Relaxed structures from a DFT study of these cases:
- interstitial O in Rh2Si (Pnma)
- off-center O on Si's site in Rh2Si (Pnma)
- off-center O on Rh's site in Rh2Si (Pnma)

They can include metastable forms and reference structures, such as a clean host or a free molecule. Learned potentials proposed many of the starting structures, and made any amorphous part.

A periodic cell (ORh128Si63), relaxed in r2SCAN:
192
Lattice="0 0 -14.7212 -10.9203 -7.8517 -7.3606 -10.9203 7.8517 7.3606" pbc="T T T"
Rh -11.066 -6.885 -20.654
Si -12.441 -4.913 -19.184
Si -6.972 -4.904 -19.179
Rh -10.063 -4.911 -18.925
Rh -11.787 -6.867 -17.883
Rh -13.508 -4.91 -16.956
Rh -8.048 -4.896 -16.961
Rh -10.779 -4.906 -16.164
Si -12.145 -6.87 -15.502
Si -17.63 -2.944 -15.513
Si -12.139 -2.944 -15.501
Si -6.702 -2.944 -15.514
Rh -14.514 -2.944 -15.24
Rh -9.067 -2.944 -15.236
Rh -12.785 -4.907 -14.207
Rh -7.328 -4.911 -14.205
Rh -1.819 -1.053 -14.231
Rh -18.259 -0.985 -14.204
Rh -12.785 -0.982 -14.207
Rh -7.328 -0.978 -14.205
Si -9.7 -4.909 -13.939
Si -15.161 -0.984 -13.941
Si -9.7 -0.98 -13.939
Si -4.235 -0.979 -13.928
Rh -11.061 -6.868 -13.281
Rh -16.533 -2.944 -13.29
Rh -11.065 -2.944 -13.275
Rh -5.586 -2.944 -13.316
Rh -16.524 0.974 -13.282
Rh -11.061 0.98 -13.281
Rh -5.601 0.985 -13.284
Rh -13.802 -2.944 -12.483
Rh -8.331 -2.944 -12.487
Rh -2.852 0.945 -12.51
Rh -19.25 0.989 -12.481
Rh -13.801 0.974 -12.487
Rh -8.333 0.987 -12.469
Si -12.432 -4.891 -11.829
Si -6.971 -4.914 -11.824
Si -17.901 -0.978 -11.817
Si -12.432 -0.997 -11.829
Si -6.971 -0.975 -11.824
Si -1.499 -0.978 -11.809
Si -12.437 2.947 -11.822
Si -6.952 2.948 -11.82
Rh -10.051 -4.907 -11.556
Rh -15.527 -0.986 -11.559
Rh -10.051 -0.982 -11.556
Rh -4.595 -0.986 -11.557
Rh -15.522 2.946 -11.567
Rh -10.072 2.945 -11.556
Rh -4.571 2.935 -11.564
Rh -11.805 -6.851 -10.55
Rh -17.254 -2.944 -10.517
Rh -11.783 -2.944 -10.521
Rh -6.334 -2.944 -10.539
Rh -17.249 0.99 -10.513
Rh -11.805 0.962 -10.55
Rh -6.312 0.984 -10.523
Si -14.881 -2.944 -10.257
Si -9.404 -2.944 -10.264
Si -20.332 0.984 -10.259
Si -14.884 0.967 -10.265
Si -3.935 0.975 -10.273
Si -9.434 0.995 -10.243
Rh -13.515 -4.901 -9.601
Rh -8.045 -4.913 -9.605
Rh -18.971 -0.981 -9.592
Rh -13.515 -0.987 -9.601
Rh -8.045 -0.976 -9.605
Rh -2.586 -0.983 -9.596
Rh -13.521 2.892 -9.629
Rh -8.04 2.958 -9.611
Rh -10.753 2.856 -8.856
Rh -10.776 -4.912 -8.805
Rh -16.241 -0.975 -8.792
Rh -10.776 -0.977 -8.805
Rh -5.317 -0.989 -8.806
Rh -5.322 2.949 -8.798
Rh -16.219 2.974 -8.786
Si -6.683 -2.944 -8.152
Si -12.145 -6.874 -8.15
Si -17.612 -2.944 -8.136
Si -12.14 -2.944 -8.141
Si -17.601 0.986 -8.136
Si -12.145 0.985 -8.15
Si -6.67 0.985 -8.143
Rh -14.515 -2.944 -7.877
Rh -9.054 -2.944 -7.882
Rh -19.976 0.983 -7.876
Rh -14.507 0.999 -7.874
Rh -9.034 0.964 -7.872
Rh -3.601 0.981 -7.88
Rh -14.417 4.907 -7.872
Rh -9.091 4.907 -7.886
O -12.379 4.907 -7.674
Rh -12.739 3.016 -6.87
Rh -12.779 -4.911 -6.848
Rh -7.316 -4.906 -6.844
Rh -18.254 -0.986 -6.834
Rh -12.779 -0.978 -6.848
Rh -7.316 -0.982 -6.844
Rh -1.865 -0.98 -6.838
Rh -7.339 2.948 -6.843
Si -9.695 -4.906 -6.58
Si -15.153 -0.977 -6.585
Si -9.695 -0.983 -6.58
Si -4.244 -0.979 -6.583
Si -15.155 2.942 -6.567
Si -4.241 2.947 -6.58
Si -9.73 2.95 -6.619
Si -9.73 6.864 -6.619
Rh -16.517 -2.944 -5.919
Rh -11.058 -2.944 -5.925
Rh -5.598 -2.944 -5.923
Rh -16.521 0.977 -5.923
Rh -11.066 0.996 -5.933
Rh -5.604 0.989 -5.922
Rh -11.056 4.907 -5.895
Rh -13.782 -2.944 -5.132
Rh -8.329 -2.944 -5.118
Rh -19.253 0.976 -5.108
Rh -13.773 1.018 -5.149
Rh -8.329 0.974 -5.12
Rh -2.881 0.989 -5.127
Rh -13.796 4.907 -5.082
Rh -8.332 4.907 -5.125
Si -17.872 -0.985 -4.459
Si -12.441 -0.976 -4.463
Si -6.972 -0.984 -4.458
Si -1.516 -0.984 -4.461
Si -6.981 2.941 -4.457
Si -12.419 2.941 -4.449
Rh -15.492 -0.972 -4.203
Rh -10.063 -0.978 -4.203
Rh -4.602 -0.984 -4.206
Rh -15.516 2.949 -4.196
Rh -10.043 2.941 -4.205
Rh -4.607 2.948 -4.199
Rh -10.043 6.873 -4.205
Rh -17.218 -2.944 -3.165
Rh -11.795 -2.944 -3.166
Rh -6.303 -2.944 -3.168
Rh -17.233 0.979 -3.163
Rh -11.787 0.979 -3.162
Rh -6.328 0.973 -3.153
Rh -11.764 4.907 -3.146
Si -14.852 -2.944 -2.908
Si -9.423 -2.944 -2.905
Si -20.355 0.968 -2.882
Si -14.855 0.988 -2.912
Si -9.411 0.979 -2.898
Si -3.963 0.996 -2.904
Si -14.884 4.907 -2.884
Si -9.396 4.907 -2.899
Rh -18.961 -0.995 -2.25
Rh -2.6 -0.929 -2.269
Rh -13.508 -0.979 -2.235
Rh -8.048 -0.993 -2.24
Rh -13.507 2.946 -2.235
Rh -8.051 2.944 -2.231
Rh -16.242 -0.986 -1.437
Rh -10.779 -0.982 -1.442
Rh -5.299 -1.011 -1.425
Rh -10.779 2.936 -1.438
Rh -5.32 2.938 -1.432
Rh -16.237 2.952 -1.445
Rh -10.779 6.879 -1.438
Si -17.59 0.978 -0.783
Si -12.145 0.981 -0.781
Si -6.681 0.977 -0.776
Si -12.123 4.907 -0.762
Rh -19.954 0.999 -0.511
Rh -14.521 0.982 -0.52
Rh -9.056 0.98 -0.515
Rh -3.587 0.964 -0.513
Rh -14.506 4.907 -0.513
Rh -9.074 4.907 -0.504
Rh -12.786 2.942 0.523
Rh -7.333 2.949 0.526
Si -15.164 2.942 0.778
Si -9.705 2.942 0.781
Si -4.233 2.94 0.776
Si -9.705 6.872 0.781
Rh -11.065 4.907 1.474
Rh -13.8 4.907 2.237
Rh -8.338 4.907 2.275
Rh -10.072 6.87 3.166
Rh -11.847 4.907 4.222
Si -14.835 4.907 4.475
Si -9.492 4.907 4.492
Rh -10.753 6.959 5.865

A periodic cell (ORh127Si64), relaxed in r2SCAN:
192
Lattice="0 0 -14.7212 -10.9203 -7.8517 -7.3606 -10.9203 7.8517 7.3606" pbc="T T T"
Rh -11.062 -6.857 -20.64
Si -12.426 -4.91 -19.196
Si -6.965 -4.876 -19.162
Rh -10.048 -4.904 -18.916
Rh -11.79 -6.868 -17.895
Rh -13.516 -4.913 -16.968
Rh -8.048 -4.889 -16.955
Rh -10.787 -4.917 -16.176
Si -12.146 -6.871 -15.511
Si -6.748 -2.961 -15.519
Si -17.6 -2.945 -15.497
Si -12.139 -2.944 -15.503
O -4.622 -0.981 -15.409
Rh -14.516 -2.946 -15.241
Rh -9.104 -2.946 -15.234
Rh -7.337 -0.981 -14.281
Rh -12.777 -4.901 -14.213
Rh -7.351 -4.919 -14.202
Rh -18.243 -0.981 -14.2
Rh -12.789 -0.981 -14.204
Rh -1.821 -0.981 -14.2
Si -9.724 -4.915 -13.948
Si -15.162 -0.981 -13.941
Si -9.696 -0.981 -13.934
Si -4.201 -0.981 -13.783
Rh -11.059 -6.871 -13.285
Rh -5.617 -2.977 -13.3
Rh -16.518 -2.94 -13.279
Rh -11.072 -2.937 -13.268
Rh -16.518 0.977 -13.279
Rh -11.072 0.974 -13.268
Rh -5.617 1.014 -13.3
Rh -13.79 -2.938 -12.481
Rh -8.327 -2.942 -12.499
Rh -19.246 0.986 -12.478
Rh -13.79 0.975 -12.481
Rh -8.327 0.979 -12.499
Rh -2.895 0.955 -12.482
Si -12.423 -4.893 -11.825
Si -6.977 -4.913 -11.819
Si -17.889 -0.981 -11.816
Si -12.419 -0.981 -11.821
Si -7.022 -0.981 -11.842
Si -1.499 -0.981 -11.819
Si -12.423 2.93 -11.825
Si -6.977 2.95 -11.819
Rh -10.047 -4.903 -11.559
Rh -15.518 -0.981 -11.553
Rh -10.038 -0.981 -11.551
Rh -15.509 2.938 -11.566
Rh -10.047 2.94 -11.559
Rh -4.601 2.942 -11.556
Rh -4.671 -0.981 -11.519
Rh -11.781 -6.857 -10.534
Rh -17.248 -2.956 -10.52
Rh -6.356 -2.951 -10.513
Rh -11.777 -2.94 -10.518
Rh -17.248 0.993 -10.52
Rh -11.777 0.977 -10.518
Rh -6.356 0.988 -10.513
Si -14.873 -2.943 -10.261
Si -9.399 -2.946 -10.256
Si -20.333 0.981 -10.265
Si -14.873 0.98 -10.261
Si -9.399 0.984 -10.256
Si -3.974 0.982 -10.259
Rh -13.507 -4.895 -9.6
Rh -8.052 -4.916 -9.588
Rh -18.969 -0.981 -9.604
Rh -13.51 -0.981 -9.599
Rh -8.052 -0.981 -9.586
Rh -2.599 -0.981 -9.612
Rh -13.507 2.932 -9.6
Rh -8.052 2.953 -9.588
Rh -10.776 -4.901 -8.794
Rh -16.244 -0.981 -8.806
Rh -10.778 -0.981 -8.788
Rh -5.332 -0.981 -8.789
Rh -10.776 2.938 -8.794
Rh -5.323 2.942 -8.802
Rh -16.238 2.966 -8.791
Si -12.107 -6.867 -8.151
Si -12.107 4.905 -8.151
Si -17.599 -2.949 -8.142
Si -12.151 -2.949 -8.136
Si -6.674 -2.946 -8.122
Si -17.599 0.987 -8.142
Si -12.151 0.986 -8.136
Si -6.674 0.983 -8.122
Rh -14.528 -2.947 -7.88
Rh -9.046 -2.94 -7.866
Rh -19.979 0.975 -7.887
Rh -14.528 0.984 -7.88
Rh -9.046 0.977 -7.866
Rh -3.597 0.981 -7.88
Rh -9.055 4.907 -7.871
Rh -14.487 4.951 -7.932
Rh -12.814 -4.927 -6.855
Rh -1.863 -0.981 -6.851
Rh -12.814 2.964 -6.855
Rh -7.32 -4.909 -6.829
Rh -18.245 -0.981 -6.849
Rh -12.792 -0.981 -6.844
Rh -7.313 -0.981 -6.823
Rh -7.32 2.946 -6.829
Si -9.687 -4.903 -6.575
Si -15.169 -0.981 -6.584
Si -9.695 -0.981 -6.569
Si -4.237 -0.981 -6.565
Si -9.687 2.94 -6.575
Si -4.237 2.944 -6.584
Si -15.168 2.958 -6.59
Si -9.695 6.87 -6.576
Rh -11.07 -2.961 -5.927
Rh -16.527 -2.948 -5.92
Rh -5.59 -2.936 -5.902
Rh -16.527 0.985 -5.92
Rh -11.07 0.998 -5.927
Rh -5.59 0.973 -5.902
Rh -11.062 4.894 -5.918
Rh -13.8 -2.952 -5.13
Rh -8.318 -2.918 -5.097
Rh -19.253 0.974 -5.122
Rh -13.8 0.989 -5.13
Rh -8.318 0.955 -5.097
Rh -2.854 0.992 -5.144
Rh -13.815 4.934 -5.122
Rh -8.326 4.903 -5.117
Si -17.888 -0.981 -4.464
Si -12.453 -0.981 -4.464
Si -1.502 -0.981 -4.471
Si -12.426 2.947 -4.474
Si -6.916 -0.981 -4.426
Si -6.965 2.913 -4.441
Rh -15.513 -0.981 -4.202
Rh -10.087 -0.981 -4.203
Rh -4.541 -0.981 -4.177
Rh -15.521 2.946 -4.196
Rh -10.048 2.941 -4.195
Rh -4.589 2.95 -4.205
Rh -10.05 6.87 -4.203
Rh -17.247 -2.943 -3.162
Rh -11.801 -2.947 -3.169
Rh -17.247 0.98 -3.162
Rh -11.801 0.984 -3.169
Rh -11.79 4.905 -3.174
Rh -6.285 -2.943 -3.132
Rh -6.285 0.98 -3.132
Si -3.912 0.997 -2.95
Si -14.871 -2.945 -2.904
Si -9.424 -2.934 -2.903
Si -20.325 0.981 -2.9
Si -14.871 0.982 -2.904
Si -9.424 0.971 -2.903
Si -14.894 4.907 -2.899
Si -9.413 4.907 -2.904
Rh -2.52 -0.981 -2.269
Rh -18.965 -0.981 -2.237
Rh -13.516 -0.981 -2.238
Rh -8.046 -0.981 -2.238
Rh -13.516 2.95 -2.247
Rh -8.048 2.926 -2.234
Rh -10.787 2.954 -1.455
Rh -10.785 6.87 -1.452
Rh -16.239 -0.981 -1.441
Rh -10.798 -0.981 -1.445
Rh -16.243 2.947 -1.441
Rh -5.318 2.923 -1.43
Si -17.6 0.983 -0.776
Si -12.139 0.981 -0.782
Si -6.748 0.998 -0.797
Si -12.146 4.908 -0.79
Rh -3.567 0.938 -0.571
Rh -19.975 0.982 -0.511
Rh -14.516 0.983 -0.52
Rh -9.104 0.984 -0.513
Rh -14.518 4.907 -0.52
Rh -9.059 4.914 -0.526
Rh -12.777 2.938 0.509
Rh -7.351 2.956 0.519
Si -15.157 2.945 0.776
Si -4.247 2.931 0.77
Si -9.724 2.952 0.773
Si -9.701 6.87 0.773
Rh -11.059 4.908 1.436
Rh -13.774 4.896 2.216
Rh -8.333 4.914 2.239
Rh -10.056 6.87 3.16
Rh -11.781 4.894 4.187
Si -14.833 4.891 4.41
Si -9.405 4.908 4.46
Rh -10.755 6.87 5.915

A periodic cell (ORh127Si64), relaxed in r2SCAN:
192
Lattice="0 0 -14.7212 -10.9203 -7.8517 -7.3606 -10.9203 7.8517 7.3606" pbc="T T T"
Rh -11.072 -6.877 -20.659
Si -12.43 -4.909 -19.186
Si -6.972 -4.909 -19.182
Rh -10.051 -4.907 -18.924
Rh -11.794 -6.869 -17.898
Rh -13.514 -4.911 -16.962
Rh -8.049 -4.915 -16.962
Rh -10.774 -4.906 -16.163
Si -6.602 -2.802 -15.566
Si -12.148 -6.865 -15.512
Si -17.603 -2.95 -15.495
Si -12.143 -2.951 -15.507
Rh -14.519 -2.945 -15.236
Rh -9.033 -2.938 -15.242
O -5.204 -1.702 -15.246
Rh -12.79 -4.907 -14.209
Rh -7.297 -4.874 -14.239
Rh -18.24 -0.988 -14.203
Rh -12.777 -0.987 -14.207
Rh -7.442 -0.958 -14.185
Rh -1.92 -0.989 -14.222
Si -4.299 -0.906 -13.989
Si -9.675 -4.902 -13.944
Si -15.156 -0.987 -13.939
Si -9.766 -0.987 -13.947
Rh -11.062 -6.865 -13.289
Rh -11.06 -2.955 -13.284
Rh -16.518 -2.95 -13.273
Rh -16.52 0.973 -13.284
Rh -11.069 0.981 -13.265
Rh -5.633 0.989 -13.314
Rh -5.623 -3.044 -13.171
Rh -8.334 -2.966 -12.474
Rh -13.789 -2.944 -12.477
Rh -19.254 0.975 -12.484
Rh -13.786 0.97 -12.483
Rh -8.338 1.009 -12.468
Rh -2.886 0.992 -12.5
Si -12.431 -4.905 -11.827
Si -6.955 -4.906 -11.835
Si -17.891 -0.982 -11.82
Si -12.417 -0.988 -11.823
Si -6.993 -0.977 -11.813
Si -1.523 -0.978 -11.841
Si -12.421 2.933 -11.827
Si -6.98 2.956 -11.814
Rh -10.062 -4.912 -11.559
Rh -15.517 -0.986 -11.556
Rh -10.037 -0.986 -11.554
Rh -4.618 -0.981 -11.6
Rh -15.508 2.929 -11.575
Rh -10.049 2.949 -11.557
Rh -4.606 2.95 -11.556
Rh -11.788 -6.866 -10.526
Rh -17.255 -2.951 -10.527
Rh -11.78 -2.945 -10.521
Rh -6.327 -2.946 -10.504
Rh -17.243 0.98 -10.526
Rh -11.77 0.968 -10.524
Rh -6.332 0.983 -10.518
Si -9.409 -2.951 -10.254
Si -14.88 -2.945 -10.255
Si -20.337 0.985 -10.263
Si -14.872 0.973 -10.265
Si -3.959 0.981 -10.273
Si -9.402 0.98 -10.248
Rh -13.506 -4.901 -9.603
Rh -8.05 -4.909 -9.603
Rh -18.975 -0.979 -9.607
Rh -13.506 -0.982 -9.602
Rh -8.045 -0.982 -9.586
Rh -2.605 -0.973 -9.618
Rh -13.491 2.905 -9.616
Rh -8.05 2.949 -9.588
Rh -10.781 -4.911 -8.797
Rh -16.243 -0.984 -8.805
Rh -10.77 -0.983 -8.793
Rh -5.32 -0.977 -8.807
Rh -10.771 2.93 -8.801
Rh -5.325 2.947 -8.799
Rh -16.224 2.974 -8.808
Si -12.163 -6.874 -8.147
Si -17.61 -2.938 -8.143
Si -12.138 -2.939 -8.143
Si -6.673 -2.945 -8.126
Si -17.596 0.996 -8.144
Si -12.146 0.975 -8.142
Si -6.664 0.984 -8.121
Si -12.078 4.908 -8.146
Rh -14.512 -2.937 -7.878
Rh -9.049 -2.946 -7.872
Rh -19.973 0.986 -7.881
Rh -14.53 0.98 -7.881
Rh -9.039 0.976 -7.863
Rh -3.605 0.983 -7.88
Rh -14.425 4.843 -7.914
Rh -9.062 4.903 -7.872
Rh -1.868 -0.977 -6.853
Rh -12.786 2.942 -6.855
Rh -12.777 -4.89 -6.84
Rh -7.328 -4.91 -6.836
Rh -18.247 -0.974 -6.85
Rh -12.786 -0.977 -6.845
Rh -7.302 -0.983 -6.826
Rh -7.322 2.942 -6.823
Si -9.702 -4.908 -6.58
Si -15.163 -0.984 -6.582
Si -9.681 -0.983 -6.569
Si -4.244 -0.983 -6.567
Si -15.17 2.921 -6.566
Si -9.695 2.941 -6.572
Si -4.243 2.94 -6.576
Si -9.688 6.871 -6.574
Rh -16.529 -2.943 -5.923
Rh -11.06 -2.937 -5.919
Rh -5.59 -2.946 -5.911
Rh -16.526 0.982 -5.916
Rh -11.058 0.984 -5.922
Rh -5.59 0.971 -5.89
Rh -11.073 4.916 -5.922
Rh -13.797 -2.944 -5.12
Rh -8.328 -2.926 -5.119
Rh -19.248 1.003 -5.137
Rh -13.792 0.976 -5.127
Rh -8.31 0.96 -5.084
Rh -2.863 0.976 -5.13
Rh -13.809 4.895 -5.138
Rh -8.333 4.906 -5.117
Si -17.898 -0.976 -4.463
Si -12.432 -0.984 -4.463
Si -1.5 -0.984 -4.472
Si -12.434 2.944 -4.465
Si -6.936 -0.981 -4.418
Si -6.958 2.91 -4.435
Rh -15.519 -0.982 -4.2
Rh -10.067 -0.985 -4.193
Rh -4.565 -0.997 -4.175
Rh -15.495 2.926 -4.164
Rh -10.058 2.947 -4.197
Rh -4.583 2.937 -4.189
Rh -10.065 6.873 -4.202
Rh -11.786 -2.951 -3.168
Rh -6.312 -2.976 -3.186
Rh -17.252 -2.94 -3.16
Rh -17.255 0.978 -3.165
Rh -11.797 0.984 -3.167
Rh -11.802 4.914 -3.174
Rh -6.267 0.976 -3.104
Si -14.876 -2.946 -2.899
Si -9.403 -2.947 -2.899
Si -20.326 0.985 -2.903
Si -14.873 0.966 -2.89
Si -9.426 0.982 -2.897
Si -3.904 0.96 -2.913
Si -14.868 4.918 -2.911
Si -9.422 4.911 -2.905
Rh -2.559 -0.995 -2.261
Rh -18.973 -0.983 -2.235
Rh -13.51 -0.99 -2.241
Rh -8.038 -0.979 -2.223
Rh -13.509 2.945 -2.232
Rh -8.048 2.933 -2.234
Rh -10.789 -0.986 -1.452
Rh -10.786 2.96 -1.455
Rh -16.239 -0.979 -1.44
Rh -16.243 2.935 -1.431
Rh -5.326 2.964 -1.428
Rh -10.786 6.877 -1.449
Si -17.601 0.98 -0.778
Si -12.132 0.981 -0.781
Si -6.736 0.997 -0.779
Si -12.145 4.913 -0.787
Rh -19.97 0.983 -0.519
Rh -14.507 0.975 -0.514
Rh -9.103 0.995 -0.515
Rh -3.606 1.011 -0.537
Rh -14.517 4.91 -0.527
Rh -9.064 4.919 -0.525
Rh -12.777 2.942 0.511
Rh -7.35 2.959 0.52
Si -15.152 2.943 0.772
Si -9.722 2.957 0.777
Si -4.241 2.957 0.784
Si -9.703 6.878 0.775
Rh -11.061 4.915 1.439
Rh -13.778 4.9 2.221
Rh -8.333 4.921 2.238
Rh -10.049 6.881 3.161
Rh -11.776 4.896 4.19
Si -14.84 4.878 4.42
Si -9.404 4.912 4.46
Rh -10.778 6.881 5.931

A periodic cell (ORh127Si64), relaxed in r2SCAN:
192
Lattice="0 0 -14.7212 -10.9203 -7.8517 -7.3606 -10.9203 7.8517 7.3606" pbc="T T T"
Rh -11.07 -6.872 -20.661
Si -12.436 -4.913 -19.189
Si -6.955 -4.894 -19.187
Rh -10.057 -4.912 -18.924
Rh -11.79 -6.869 -17.896
Rh -13.511 -4.911 -16.961
Rh -8.028 -4.875 -16.968
Rh -10.771 -4.9 -16.171
O -6.311 -1.665 -16.169
Si -12.132 -6.865 -15.51
Si -17.602 -2.949 -15.499
Si -12.143 -2.941 -15.503
Si -6.64 -3.089 -15.373
Rh -14.517 -2.947 -15.236
Rh -9.027 -2.934 -15.233
Rh -7.344 -4.962 -14.165
Rh -12.772 -4.903 -14.211
Rh -18.239 -0.983 -14.202
Rh -12.79 -0.982 -14.202
Rh -1.876 -0.981 -14.219
Rh -7.299 -0.927 -14.216
Si -9.718 -4.899 -13.949
Si -15.163 -0.983 -13.943
Si -9.67 -0.97 -13.936
Si -4.244 -0.994 -13.908
Rh -11.058 -6.867 -13.28
Rh -16.519 -2.948 -13.279
Rh -11.055 -2.933 -13.285
Rh -16.517 0.984 -13.281
Rh -11.055 0.975 -13.286
Rh -5.606 0.993 -13.273
Rh -5.614 -2.93 -13.243
Rh -13.785 -2.944 -12.484
Rh -8.325 -2.943 -12.486
Rh -19.248 0.985 -12.481
Rh -13.782 0.977 -12.491
Rh -8.333 0.975 -12.487
Rh -2.885 0.974 -12.496
Si -12.429 -4.902 -11.821
Si -6.974 -4.915 -11.795
Si -17.885 -0.977 -11.823
Si -12.426 -0.984 -11.819
Si -6.98 -0.978 -11.834
Si -1.51 -0.977 -11.83
Si -12.424 2.937 -11.823
Si -6.975 2.948 -11.812
Rh -10.053 -4.908 -11.558
Rh -15.51 -0.981 -11.56
Rh -10.054 -0.984 -11.558
Rh -15.486 2.935 -11.573
Rh -10.044 2.941 -11.56
Rh -4.595 2.946 -11.559
Rh -4.606 -0.979 -11.535
Rh -11.793 -6.866 -10.53
Rh -11.788 -2.95 -10.518
Rh -17.243 -2.943 -10.535
Rh -6.336 -2.944 -10.511
Rh -17.238 0.99 -10.529
Rh -11.784 0.982 -10.523
Rh -6.332 0.985 -10.516
Si -14.866 -2.943 -10.264
Si -9.409 -2.948 -10.267
Si -20.329 0.991 -10.26
Si -14.859 0.978 -10.269
Si -9.408 0.983 -10.259
Si -3.953 0.986 -10.264
Rh -13.52 -4.926 -9.591
Rh -8.056 -4.916 -9.595
Rh -18.967 -0.976 -9.608
Rh -13.506 -0.98 -9.598
Rh -8.056 -0.98 -9.605
Rh -2.588 -0.977 -9.602
Rh -13.502 2.942 -9.589
Rh -8.051 2.95 -9.591
Rh -10.789 -4.925 -8.795
Rh -16.237 -0.98 -8.806
Rh -10.781 -0.981 -8.804
Rh -5.323 -0.977 -8.796
Rh -5.321 2.941 -8.795
Rh -16.241 2.952 -8.814
Rh -10.781 2.951 -8.799
Si -12.213 -6.878 -8.159
Si -17.611 -2.93 -8.15
Si -12.136 -2.949 -8.138
Si -6.685 -2.947 -8.135
Si -17.601 0.972 -8.149
Si -12.138 0.982 -8.138
Si -6.683 0.988 -8.131
Si -12.163 4.911 -8.147
Rh -14.507 -2.937 -7.882
Rh -9.063 -2.949 -7.885
Rh -19.981 0.979 -7.883
Rh -14.515 0.984 -7.879
Rh -9.06 0.984 -7.875
Rh -3.588 0.985 -7.879
Rh -14.529 4.93 -7.87
Rh -9.055 4.912 -7.875
Rh -7.332 -0.984 -6.862
Rh -1.852 -0.981 -6.851
Rh -12.796 -4.912 -6.847
Rh -7.322 -4.906 -6.84
Rh -18.248 -0.981 -6.846
Rh -12.78 -0.981 -6.842
Rh -12.781 2.939 -6.837
Rh -7.33 2.945 -6.831
Si -9.695 -4.91 -6.582
Si -15.157 -0.982 -6.583
Si -9.704 -0.984 -6.587
Si -4.226 -0.978 -6.585
Si -9.701 2.948 -6.58
Si -4.23 2.943 -6.578
Si -15.161 2.95 -6.585
Si -9.696 6.872 -6.581
Rh -16.519 -2.937 -5.922
Rh -11.064 -2.948 -5.921
Rh -5.584 -2.938 -5.926
Rh -16.516 0.967 -5.916
Rh -11.06 0.985 -5.917
Rh -5.6 0.969 -5.913
Rh -11.067 4.912 -5.926
Rh -13.795 -2.952 -5.128
Rh -8.347 -2.931 -5.134
Rh -19.256 0.958 -5.099
Rh -13.793 0.984 -5.125
Rh -8.326 0.968 -5.105
Rh -2.861 0.99 -5.141
Rh -13.801 4.916 -5.127
Rh -8.331 4.909 -5.119
Si -17.877 -0.984 -4.462
Si -12.466 -0.984 -4.452
Si -6.895 -0.956 -4.52
Si -1.519 -0.983 -4.464
Si -12.432 2.947 -4.461
Si -6.962 2.921 -4.446
Rh -15.502 -0.986 -4.193
Rh -10.092 -0.987 -4.218
Rh -4.537 -0.981 -4.208
Rh -15.514 2.941 -4.197
Rh -10.058 2.948 -4.2
Rh -4.584 2.944 -4.199
Rh -10.056 6.878 -4.205
Rh -6.268 -2.943 -3.253
Rh -17.242 -2.945 -3.16
Rh -11.799 -2.95 -3.164
Rh -17.237 0.977 -3.156
Rh -11.798 0.98 -3.162
Rh -11.792 4.913 -3.171
Rh -6.299 0.991 -3.123
Si -9.427 -2.959 -2.908
Si -14.867 -2.948 -2.898
Si -20.345 0.977 -2.89
Si -14.864 0.983 -2.901
Si -9.429 0.986 -2.905
Si -3.925 0.964 -2.923
Si -14.876 4.907 -2.905
Si -9.416 4.915 -2.905
Rh -8.097 -0.988 -2.362
Rh -2.575 -0.985 -2.253
Rh -18.971 -0.983 -2.243
Rh -13.512 -0.984 -2.23
Rh -13.51 2.95 -2.241
Rh -8.048 2.953 -2.242
Rh -10.778 2.945 -1.453
Rh -10.779 6.875 -1.453
Rh -16.24 -0.986 -1.438
Rh -10.785 -0.986 -1.431
Rh -16.24 2.946 -1.44
Rh -5.318 2.979 -1.442
Si -17.596 0.981 -0.778
Si -12.137 0.977 -0.78
Si -6.668 1.082 -0.752
Si -12.131 4.909 -0.784
Rh -3.691 0.926 -0.537
Rh -19.967 0.979 -0.515
Rh -14.514 0.981 -0.52
Rh -9.046 0.987 -0.533
Rh -14.51 4.909 -0.526
Rh -9.067 4.917 -0.521
Rh -12.771 2.941 0.508
Rh -7.34 2.978 0.533
Si -15.147 2.943 0.769
Si -9.709 2.938 0.769
Si -4.244 2.942 0.772
Si -9.703 6.874 0.782
Rh -11.056 4.904 1.443
Rh -13.773 4.9 2.219
Rh -8.335 4.923 2.252
Rh -10.073 6.867 3.167
Rh -11.787 4.897 4.195
Si -14.816 4.899 4.448
Si -9.417 4.908 4.467
Rh -10.778 6.876 5.924
